Relaxed surfaces of Bi4Sb2S9 (C2/c)

Miller indices refer to the conventional cell with roughly a = 11.9 Å, b = 7.6 Å, c = 19.1 Å, beta = 90.4°. A slab's termination, or an adsorbate's site, needn't be the most stable one. Unless it was free, the lattice is the bulk crystal's, which may come from another functional.

A (11-2) slab (24 Bi, 54 S and 12 Sb atoms), relaxed in r2SCAN+rVV10:
90
Lattice="6.8784 0 0 -1.1921 23.0512 0 0 0 27.9768" pbc="T T F"
S 1.196 0.441 7.233
S 0.679 8.058 7.202
S 0.371 15.734 7.244
S 5.577 12.305 7.348
S 5.967 4.691 7.426
S 5.313 20.057 7.404
Sb 5.314 7.139 7.717
Bi 1.342 11.19 7.712
Bi 4.821 14.812 7.697
Bi 4.523 22.532 7.712
Bi 1.694 3.395 7.806
Sb 1.098 18.804 7.852
S 3.475 9.625 8.497
S 3.918 2.036 8.595
S 3.103 17.353 8.574
S 2.494 13.216 8.891
S 2.854 5.46 8.976
S 2.078 20.798 8.973
Sb 4.897 4.106 9.629
Sb 0.933 15.641 9.641
Bi 1.389 8.027 9.716
Bi 4.582 11.665 9.685
Bi 4.289 19.453 9.709
Bi 1.808 0.274 9.806
S -0.035 18.037 9.93
S 0.621 2.65 10.007
S 0.362 10.487 9.964
S 5.735 7.083 10.132
S 5.458 14.688 10.171
S 5.017 22.343 10.224
S 3.496 4.217 12.485
S 3.007 11.872 12.498
S 2.708 19.504 12.546
S 2.093 0.849 12.728
S 1.568 8.518 12.735
S 1.152 16.073 12.707
Bi 1.085 3.286 12.881
Bi 0.245 18.548 12.933
Bi 4.166 7.094 12.981
Sb 0.725 10.936 12.999
Bi 3.817 14.911 12.956
Sb 3.527 22.48 13.091
S 6.342 5.783 13.82
S 5.903 13.368 13.807
S 5.54 21.119 13.799
S 5.677 1.485 14.157
S 5.286 9.2 14.178
S 4.924 16.951 14.17
Sb 0.421 7.839 14.886
Bi 0.975 0.174 14.996
Bi 3.703 11.771 15.044
Bi 0.131 15.408 15.021
Sb 3.223 19.382 14.978
Bi 4.055 3.982 15.096
S 3.048 6.419 15.249
S 2.38 21.801 15.242
S 2.796 14.245 15.269
S 1.241 10.815 15.431
S 1.644 3.05 15.492
S 0.942 18.447 15.479
S 6.284 0.185 17.845
S 5.81 7.976 17.753
S 5.369 15.63 17.806
S 4.52 4.618 17.97
S 3.983 12.282 18.047
S 3.586 19.832 18.013
Bi 3.332 6.993 18.17
Sb 0.243 3.162 18.348
Bi -0.341 10.866 18.268
Sb 3.015 14.677 18.336
Bi -0.633 18.653 18.291
Bi 2.559 22.292 18.26
S 2.286 1.808 19.001
S 1.871 9.521 19.004
S 1.455 17.103 19.086
S 1.222 5.232 19.382
S 0.845 12.966 19.403
S 0.474 20.694 19.48
Sb 2.85 11.515 20.125
Bi 3.446 3.872 20.171
Sb 6.705 0.129 20.26
Bi 6.304 7.787 20.265
Bi 6.006 15.507 20.28
Bi 2.606 19.129 20.264
S 6.052 2.577 20.551
S 5.513 10.262 20.573
S 5.25 18.014 20.629
S 3.945 6.826 20.744
S 3.577 14.585 20.733
S 3.269 22.261 20.774

A (11-1) slab (16 Bi, 36 S and 8 Sb atoms), relaxed in r2SCAN+rVV10 with the first 24 atoms held:
60
Lattice="6.8784 0 0 3.116 20.113 0 0 0 27.7648" pbc="T T F"
Sb 4.993 12.808 11.517
S 2.733 11.735 11.764
S 6.239 18.008 12.043
S 4.113 15.057 12.423
Bi 1.584 3.598 12.479
Bi 8.41 16.515 12.525
S 5.881 5.057 12.581
S 3.755 2.105 12.962
S 7.262 8.378 13.24
Sb 5.001 7.305 13.487
Bi 1.516 0.021 13.677
S 9.101 19.104 13.798
S 2.711 5.316 14.197
Bi 8.122 11.147 14.449
S 0.451 2.301 14.493
Sb 4.718 3.823 14.524
S 5.468 12.348 14.466
S 3.327 9.433 14.881
S 6.991 15.729 15.196
Bi 4.535 14.672 15.334
Bi 8.03 7.582 15.68
S 5.573 6.525 15.818
S 2.359 12.821 16.134
S 5.235 19.953 16.521
S 4.37 6.322 7.301
Sb 2.205 5.399 7.831
Bi 5.152 9.067 8.406
S 2.806 10.17 8.413
S 7.681 7.133 8.948
S 4.388 13.586 9.217
Bi 1.968 12.692 9.504
S 3 4.165 9.768
Bi 5.32 5.435 9.782
S 6.585 10.614 10.041
S 4.546 7.757 10.541
S 9.549 17.678 10.451
Bi 1.725 9.024 10.613
Sb 5.126 16.372 10.552
S 7.281 14.682 10.894
S 0.984 0.978 11.157
Bi 8.672 20.028 11.413
S 7.114 9.939 16.501
Bi 4.506 11.105 16.532
Sb 7.815 18.448 16.643
S 3.015 16.946 16.758
S 3.353 3.108 17.122
Bi 0.925 2.135 17.503
Sb 7.494 14.975 17.499
S 5.245 13.92 17.736
S 8.817 20.1 18.195
Bi 3.822 5.943 18.414
S 6.362 4.407 18.543
S 1.658 7.525 18.522
S 6.766 17.194 18.518
Bi 4.185 18.646 18.455
Bi 4.025 2.456 19.539
S 5.201 7.718 19.648
S 1.706 1.19 19.807
Sb 7.097 6.22 20.045
S 3.083 4.616 20.506
